Relaxed structures from a DFT study of N2H4 adsorbed on Rh(111) precovered with 4.0 NH per nm²

They can include metastable forms and reference structures, such as a clean host or a free molecule. Learned potentials proposed many of the starting structures, and made any amorphous part.

A slab (H8N6Rh64), relaxed in rev-vdW-DF2 with the first 32 atoms held:
78
Lattice="10.7803 0 0 -5.3901 9.336 0 0 0 22.5" pbc="T T F"
Rh 0 1.556 6
Rh 2.695 1.556 6
Rh 5.39 1.556 6
Rh 8.085 1.556 6
Rh -1.347 3.89 6
Rh 1.347 3.89 6
Rh 4.043 3.89 6
Rh 6.738 3.89 6
Rh -2.695 6.224 6
Rh 0 6.224 6
Rh 2.695 6.224 6
Rh 5.39 6.224 6
Rh -4.043 8.558 6
Rh -1.348 8.558 6
Rh 1.348 8.558 6
Rh 4.043 8.558 6
Rh 1.347 0.778 8.2
Rh 4.043 0.778 8.2
Rh 6.738 0.778 8.2
Rh 9.433 0.778 8.2
Rh 0 3.112 8.2
Rh 2.695 3.112 8.2
Rh 5.39 3.112 8.2
Rh 8.085 3.112 8.2
Rh -1.347 5.446 8.2
Rh 1.347 5.446 8.2
Rh 4.043 5.446 8.2
Rh 6.738 5.446 8.2
Rh -2.695 7.78 8.2
Rh 0 7.78 8.2
Rh 2.695 7.78 8.2
Rh 5.39 7.78 8.2
Rh 8.084 0.001 10.348
Rh 5.387 4.675 10.342
Rh -2.702 9.335 10.341
Rh -0.001 0.001 10.383
Rh 5.39 0.006 10.377
Rh -1.342 2.333 10.377
Rh 1.344 2.333 10.378
Rh 4.046 2.333 10.386
Rh 6.733 2.332 10.376
Rh -0.003 4.67 10.379
Rh 2.692 4.67 10.378
Rh 8.077 4.672 10.358
Rh -4.038 6.999 10.397
Rh -1.356 7.008 10.356
Rh 1.35 7 10.375
Rh 4.042 7.004 10.381
Rh -0.012 1.602 12.509
Rh 5.391 1.556 12.498
Rh 2.654 6.214 12.502
Rh 2.687 1.584 12.621
Rh 8.086 1.606 12.618
Rh -1.365 3.871 12.629
Rh 1.384 3.873 12.634
Rh 4.017 3.884 12.623
Rh 6.722 3.872 12.617
Rh -2.676 6.213 12.59
Rh 0.004 6.25 12.624
Rh 5.39 6.267 12.636
Rh -4.081 8.538 12.631
Rh 1.305 8.533 12.621
Rh 4.063 8.548 12.644
Rh -1.341 8.583 12.621
N 2.674 0.01 13.815
N 8.058 0.018 13.794
N 5.377 4.677 13.819
N -1.347 5.446 13.845
N 1.362 3.881 14.749
H 8.045 0.035 14.821
H 5.432 4.654 14.844
H -2.692 9.319 14.841
H -1.445 5.502 14.866
H 0.402 3.661 15.041
H 1.957 3.1 15.05
H 1.253 5.837 15.055
H 2.749 5.236 15.157
N 1.786 5.062 15.488

A slab (H8N6Rh64), relaxed in rev-vdW-DF2 with the first 32 atoms held:
78
Lattice="10.7803 0 0 -5.3901 9.336 0 0 0 22.5" pbc="T T F"
Rh 0 1.556 6
Rh 2.695 1.556 6
Rh 5.39 1.556 6
Rh 8.085 1.556 6
Rh -1.347 3.89 6
Rh 1.347 3.89 6
Rh 4.043 3.89 6
Rh 6.738 3.89 6
Rh -2.695 6.224 6
Rh 0 6.224 6
Rh 2.695 6.224 6
Rh 5.39 6.224 6
Rh -4.043 8.558 6
Rh -1.348 8.558 6
Rh 1.348 8.558 6
Rh 4.043 8.558 6
Rh 1.347 0.778 8.2
Rh 4.043 0.778 8.2
Rh 6.738 0.778 8.2
Rh 9.433 0.778 8.2
Rh 0 3.112 8.2
Rh 2.695 3.112 8.2
Rh 5.39 3.112 8.2
Rh 8.085 3.112 8.2
Rh -1.347 5.446 8.2
Rh 1.347 5.446 8.2
Rh 4.043 5.446 8.2
Rh 6.738 5.446 8.2
Rh -2.695 7.78 8.2
Rh 0 7.78 8.2
Rh 2.695 7.78 8.2
Rh 5.39 7.78 8.2
Rh 8.082 0.009 10.34
Rh -0.007 4.665 10.345
Rh 5.389 4.666 10.345
Rh 2.691 0.008 10.364
Rh 5.395 0.014 10.372
Rh 10.772 0.003 10.361
Rh -1.342 2.331 10.396
Rh 1.341 2.342 10.358
Rh 4.047 2.336 10.396
Rh 6.736 2.335 10.4
Rh 2.696 4.669 10.375
Rh 8.082 4.664 10.385
Rh -4.04 6.999 10.374
Rh -1.351 6.995 10.353
Rh 1.355 6.996 10.383
Rh 4.041 7.001 10.373
Rh 2.695 6.224 12.495
Rh -2.705 6.277 12.514
Rh -1.315 8.521 12.522
Rh 0.015 1.543 12.595
Rh 5.335 1.528 12.6
Rh 2.685 1.571 12.624
Rh 8.094 1.592 12.626
Rh -1.388 3.869 12.631
Rh 1.353 3.919 12.628
Rh 3.995 3.88 12.609
Rh 6.758 3.89 12.63
Rh -0.022 6.269 12.635
Rh 5.392 6.278 12.61
Rh -4.043 8.539 12.634
Rh 1.313 8.537 12.616
Rh 4.027 8.538 12.614
N 8.064 -0.001 13.815
N 1.343 0.77 13.847
N -0.028 4.687 13.809
N 5.366 4.693 13.797
N 5.289 1.538 14.72
H -0.017 4.697 14.835
H 5.371 4.788 14.821
H 2.751 9.274 14.838
H 1.27 0.782 14.871
H 6.228 1.811 15.036
H 4.644 2.292 14.986
H 0.061 8.921 15.043
H 3.94 0.147 15.143
N 4.899 0.352 15.467

A slab (H8N6Rh64), relaxed in rev-vdW-DF2 with the first 32 atoms held:
78
Lattice="10.7803 0 0 -5.3901 9.336 0 0 0 22.5" pbc="T T F"
Rh 0 1.556 6
Rh 2.695 1.556 6
Rh 5.39 1.556 6
Rh 8.085 1.556 6
Rh -1.347 3.89 6
Rh 1.347 3.89 6
Rh 4.043 3.89 6
Rh 6.738 3.89 6
Rh -2.695 6.224 6
Rh 0 6.224 6
Rh 2.695 6.224 6
Rh 5.39 6.224 6
Rh -4.043 8.558 6
Rh -1.348 8.558 6
Rh 1.348 8.558 6
Rh 4.043 8.558 6
Rh 1.347 0.778 8.2
Rh 4.043 0.778 8.2
Rh 6.738 0.778 8.2
Rh 9.433 0.778 8.2
Rh 0 3.112 8.2
Rh 2.695 3.112 8.2
Rh 5.39 3.112 8.2
Rh 8.085 3.112 8.2
Rh -1.347 5.446 8.2
Rh 1.347 5.446 8.2
Rh 4.043 5.446 8.2
Rh 6.738 5.446 8.2
Rh -2.695 7.78 8.2
Rh 0 7.78 8.2
Rh 2.695 7.78 8.2
Rh 5.39 7.78 8.2
Rh 5.396 0.001 10.339
Rh 2.688 4.675 10.334
Rh 2.698 0.008 10.352
Rh 1.348 2.333 10.372
Rh 4.045 2.332 10.386
Rh 6.737 2.335 10.409
Rh 9.425 2.342 10.377
Rh 0.003 4.671 10.359
Rh 5.373 4.66 10.368
Rh 8.075 4.666 10.37
Rh -1.336 7.012 10.353
Rh 1.353 7 10.393
Rh 4.049 6.992 10.413
Rh 6.735 6.995 10.379
Rh 2.692 9.334 10.37
Rh 5.38 9.334 10.367
Rh 2.633 1.535 12.507
Rh -3.993 8.544 12.533
Rh 0.016 1.57 12.63
Rh 5.399 1.592 12.622
Rh 8.107 1.6 12.621
Rh -1.351 3.921 12.624
Rh 1.338 3.856 12.605
Rh 4.02 3.872 12.588
Rh 6.692 3.882 12.602
Rh -0.018 6.223 12.587
Rh 5.424 6.249 12.584
Rh -2.674 6.271 12.594
Rh 2.687 6.275 12.62
Rh 1.33 8.541 12.623
Rh -1.384 8.606 12.626
Rh 4.041 8.554 12.64
N 5.38 0.022 13.821
N 9.44 0.791 13.844
N 2.673 4.684 13.807
N -1.356 5.476 13.851
N 6.308 4.401 14.666
N 5.811 5.78 14.656
H 2.574 4.644 14.829
H -0.027 9.331 14.847
H 9.444 0.809 14.869
H 5.521 3.774 14.887
H -1.255 5.499 14.872
H 6.595 6.407 14.886
H 7.077 4.284 15.339
H 5.031 5.906 15.315

A slab (H8N6Rh64), relaxed in rev-vdW-DF2 with the first 32 atoms held:
78
Lattice="10.7803 0 0 -5.3901 9.336 0 0 0 22.5" pbc="T T F"
Rh 0 1.556 6
Rh 2.695 1.556 6
Rh 5.39 1.556 6
Rh 8.085 1.556 6
Rh -1.347 3.89 6
Rh 1.347 3.89 6
Rh 4.043 3.89 6
Rh 6.738 3.89 6
Rh -2.695 6.224 6
Rh 0 6.224 6
Rh 2.695 6.224 6
Rh 5.39 6.224 6
Rh -4.043 8.558 6
Rh -1.348 8.558 6
Rh 1.348 8.558 6
Rh 4.043 8.558 6
Rh 1.347 0.778 8.2
Rh 4.043 0.778 8.2
Rh 6.738 0.778 8.2
Rh 9.433 0.778 8.2
Rh 0 3.112 8.2
Rh 2.695 3.112 8.2
Rh 5.39 3.112 8.2
Rh 8.085 3.112 8.2
Rh -1.347 5.446 8.2
Rh 1.347 5.446 8.2
Rh 4.043 5.446 8.2
Rh 6.738 5.446 8.2
Rh -2.695 7.78 8.2
Rh 0 7.78 8.2
Rh 2.695 7.78 8.2
Rh 5.39 7.78 8.2
Rh 1.342 2.333 10.341
Rh 6.737 2.335 10.337
Rh 6.732 7.007 10.327
Rh 5.4 0.002 10.374
Rh 8.088 0.005 10.357
Rh -1.347 2.334 10.381
Rh 4.041 2.339 10.389
Rh -0.001 4.669 10.381
Rh 2.698 4.666 10.382
Rh 5.393 4.666 10.373
Rh 8.081 4.668 10.375
Rh -1.351 7.005 10.393
Rh 1.343 7.002 10.371
Rh 4.044 7.01 10.37
Rh -5.382 9.331 10.399
Rh -2.701 9.334 10.38
Rh -1.353 3.912 12.503
Rh 4.029 3.946 12.521
Rh -1.317 8.595 12.532
Rh -0.04 1.526 12.63
Rh 2.71 1.532 12.62
Rh 5.354 1.527 12.63
Rh 8.093 1.575 12.634
Rh 1.349 3.916 12.615
Rh 6.722 3.878 12.605
Rh -2.696 6.208 12.612
Rh -0.053 6.199 12.631
Rh 2.701 6.203 12.633
Rh 5.386 6.187 12.621
Rh -4.05 8.542 12.601
Rh 1.321 8.53 12.613
Rh 4.003 8.59 12.612
N 1.341 2.334 13.802
N 6.709 2.328 13.821
N 6.73 6.989 13.82
N 2.678 7.777 13.849
N -0.056 6.195 14.748
H 1.383 2.293 14.828
H 6.699 2.346 14.848
H 6.689 7.001 14.846
H 2.737 7.847 14.872
H 0.925 6.089 15.035
H -0.491 4.297 15.114
H -1.777 5.272 15.07
H -0.371 7.121 15.062
N -0.829 5.202 15.48

A slab (H8N6Rh64), relaxed in rev-vdW-DF2 with the first 32 atoms held:
78
Lattice="10.7803 0 0 -5.3901 9.336 0 0 0 22.5" pbc="T T F"
Rh 0 1.556 6
Rh 2.695 1.556 6
Rh 5.39 1.556 6
Rh 8.085 1.556 6
Rh -1.347 3.89 6
Rh 1.347 3.89 6
Rh 4.043 3.89 6
Rh 6.738 3.89 6
Rh -2.695 6.224 6
Rh 0 6.224 6
Rh 2.695 6.224 6
Rh 5.39 6.224 6
Rh -4.043 8.558 6
Rh -1.348 8.558 6
Rh 1.348 8.558 6
Rh 4.043 8.558 6
Rh 1.347 0.778 8.2
Rh 4.043 0.778 8.2
Rh 6.738 0.778 8.2
Rh 9.433 0.778 8.2
Rh 0 3.112 8.2
Rh 2.695 3.112 8.2
Rh 5.39 3.112 8.2
Rh 8.085 3.112 8.2
Rh -1.347 5.446 8.2
Rh 1.347 5.446 8.2
Rh 4.043 5.446 8.2
Rh 6.738 5.446 8.2
Rh -2.695 7.78 8.2
Rh 0 7.78 8.2
Rh 2.695 7.78 8.2
Rh 5.39 7.78 8.2
Rh -1.348 2.34 10.33
Rh 2.691 4.669 10.328
Rh -1.346 7 10.329
Rh -0.001 0.004 10.359
Rh 8.091 0.006 10.377
Rh 1.351 2.339 10.379
Rh 4.044 2.334 10.398
Rh 6.736 2.332 10.393
Rh -2.689 4.666 10.382
Rh 0.001 4.667 10.407
Rh 5.385 4.67 10.371
Rh -4.038 7.004 10.365
Rh 1.341 6.998 10.374
Rh 4.04 6.998 10.368
Rh -2.693 9.33 10.374
Rh 0 9.334 10.401
Rh 2.67 1.509 12.533
Rh 6.697 3.934 12.525
Rh 1.397 8.57 12.533
Rh 8.069 1.534 12.625
Rh 0.015 1.586 12.609
Rh 5.386 1.559 12.636
Rh -1.362 3.88 12.609
Rh 1.361 3.888 12.603
Rh 4.059 3.901 12.618
Rh -2.689 6.193 12.626
Rh -0.018 6.246 12.601
Rh 2.649 6.239 12.618
Rh 5.43 6.226 12.624
Rh 4.015 8.523 12.624
Rh -4.073 8.597 12.62
Rh -1.369 8.585 12.62
N 9.427 2.326 13.826
N 2.695 4.676 13.823
N -1.357 7.018 13.824
N 5.382 7.786 13.842
N 5.376 1.56 14.757
H 2.648 4.706 14.848
H -1.282 2.328 14.85
H -1.359 6.98 14.851
H 5.378 7.791 14.868
H 5.915 0.741 15.062
H 4.406 1.412 15.06
H 6.847 2.834 15.126
H 5.386 3.515 15.077
N 5.888 2.711 15.49
